Relaxed surfaces of Sc6KSrAu8Ge8 (P3)

Miller indices refer to the conventional cell with roughly a = 7.6 Å, c = 29.1 Å. A slab's termination, or an adsorbate's site, needn't be the most stable one. Unless it was free, the lattice is the bulk crystal's, which may come from another functional.

A (0001) slab (24 Au, 24 Ge, 3 K, 18 Sc and 3 Sr atoms), relaxed in r2SCAN with the first 45 atoms held:
72
Lattice="7.557 0 0 -3.7785 6.5446 0 0 0 42.9325" pbc="T T F"
Sc 3.779 2.182 13.038
Sc 0 0 13.075
Sc 0 4.363 13.057
Au 5.044 0.035 14.345
Au 1.287 2.159 14.345
Au 5.005 4.351 14.345
Ge -1.202 2.255 14.991
Ge 2.426 4.376 14.991
Ge -1.225 6.458 14.991
Sc 0 4.363 16.713
K 0 0 16.781
Sr 3.779 2.182 16.755
Au -1.218 2.28 18.686
Au 2.413 4.349 18.686
Au -1.195 6.46 18.686
Ge 5.073 0.041 19.073
Ge 1.277 2.13 19.073
Ge 4.985 4.373 19.073
Sc 0 0 20.486
Sc 3.779 2.182 20.507
Sc 0 4.363 20.519
Au 5.011 0.008 21.809
Au 1.28 2.201 21.809
Au 5.044 4.336 21.809
Ge -1.206 2.112 22.484
Ge 2.553 4.444 22.484
Ge -1.347 6.534 22.484
Sc 0 0 24.105
Sr 3.779 2.182 24.207
K 0 4.363 24.228
Au 2.418 0.009 26.125
Au 6.34 2.09 26.125
Au 2.577 4.446 26.125
Ge 1.281 2.231 26.517
Ge -2.487 4.319 26.517
Ge 1.205 6.539 26.517
Sc 0 0 27.886
Sc 3.779 2.182 27.927
Sc 0 4.363 27.892
Au 1.254 2.178 29.256
Au -2.519 4.37 29.256
Au 1.265 6.541 29.256
Ge 2.523 0.005 29.986
Ge 6.291 2.183 29.986
Ge 2.521 4.357 29.986
Au 5.038 0 7.945
Au 1.259 2.181 7.945
Au -2.519 4.363 7.945
Ge 2.519 0 8.09
Ge -1.259 2.182 8.09
Ge 2.519 4.363 8.09
Sc 0 0 9.502
Sc 3.779 2.182 9.495
Sc 0 4.363 9.503
Au 2.52 0.003 10.855
Au 6.294 2.181 10.855
Au 2.521 4.36 10.855
Ge 1.255 2.181 11.6
Ge -2.517 4.367 11.6
Ge 1.262 6.541 11.6
Sc 0 0 31.298
Sc 0 4.363 31.399
Sc 3.779 2.182 31.471
Au -1.231 2.18 32.728
Au 2.506 4.388 32.728
Au -1.275 6.521 32.728
Ge 5.021 0.048 33.46
Ge 1.31 2.172 33.46
Ge 5.005 4.324 33.46
Sc 0 0 34.423
Sr 0 4.363 35.117
K 3.779 2.182 35.618

A (0001) slab (24 Au, 24 Ge, 3 K, 18 Sc and 3 Sr atoms), relaxed in r2SCAN with the first 45 atoms held:
72
Lattice="7.557 0 0 -3.7785 6.5446 0 0 0 42.9673" pbc="T T F"
Sc 0 0 13.063
Sc 3.779 2.182 13.115
Sc 0 4.363 13.068
Au -1.26 2.208 14.378
Au 2.496 4.349 14.378
Au -1.236 6.532 14.378
Ge 5.121 0.014 15.025
Ge 1.23 2.103 15.025
Ge 4.985 4.428 15.025
Sc 0 0 16.648
K 3.779 2.182 16.808
Sr 0 4.363 16.778
Au 1.205 2.107 18.739
Au -2.557 4.448 18.739
Au 1.351 6.535 18.739
Ge 2.568 0.007 19.099
Ge 6.267 2.22 19.099
Ge 2.501 4.317 19.099
Sc 0 0 20.475
Sc 3.779 2.182 20.479
Sc 0 4.363 20.51
Au 2.514 0.004 21.837
Au 6.297 2.176 21.837
Au 2.524 4.365 21.837
Ge 1.256 2.184 22.57
Ge -2.515 4.364 22.57
Ge 1.259 6.54 22.57
Sc 0 0 24.034
Sc 3.779 2.182 23.997
Sc 0 4.363 24.016
Au 5.044 0.035 25.304
Au 1.287 2.159 25.304
Au 5.005 4.351 25.304
Ge -1.202 2.255 25.95
Ge 2.426 4.376 25.95
Ge -1.225 6.458 25.95
K 0 0 27.74
Sr 3.779 2.182 27.714
Sc 0 4.363 27.672
Au -1.218 2.28 29.645
Au 2.413 4.349 29.645
Au -1.195 6.46 29.645
Ge 5.073 0.041 30.032
Ge 1.277 2.13 30.032
Ge 4.985 4.373 30.032
Au 2.519 0 7.97
Au -1.26 2.182 7.97
Au 2.519 4.362 7.97
Ge 5.038 0 8.118
Ge 1.26 2.181 8.118
Ge -2.519 4.363 8.118
Sc 0 0 9.526
Sc 3.779 2.182 9.533
Sc 0 4.363 9.523
Au 1.256 2.182 10.884
Au -2.516 4.366 10.884
Au 1.26 6.541 10.884
Ge 2.522 0.005 11.632
Ge 6.291 2.181 11.632
Ge 2.522 4.358 11.632
Sc 0 0 31.346
Sc 3.779 2.182 31.47
Sc 0 4.363 31.509
Au 5.05 0.019 32.801
Au 1.27 2.161 32.801
Au 5.015 4.364 32.801
Ge -1.228 2.218 33.548
Ge 2.472 4.372 33.548
Ge -1.243 6.499 33.548
Sc 0 0 34.507
Sr 3.779 2.182 35.199
K 0 4.363 35.678
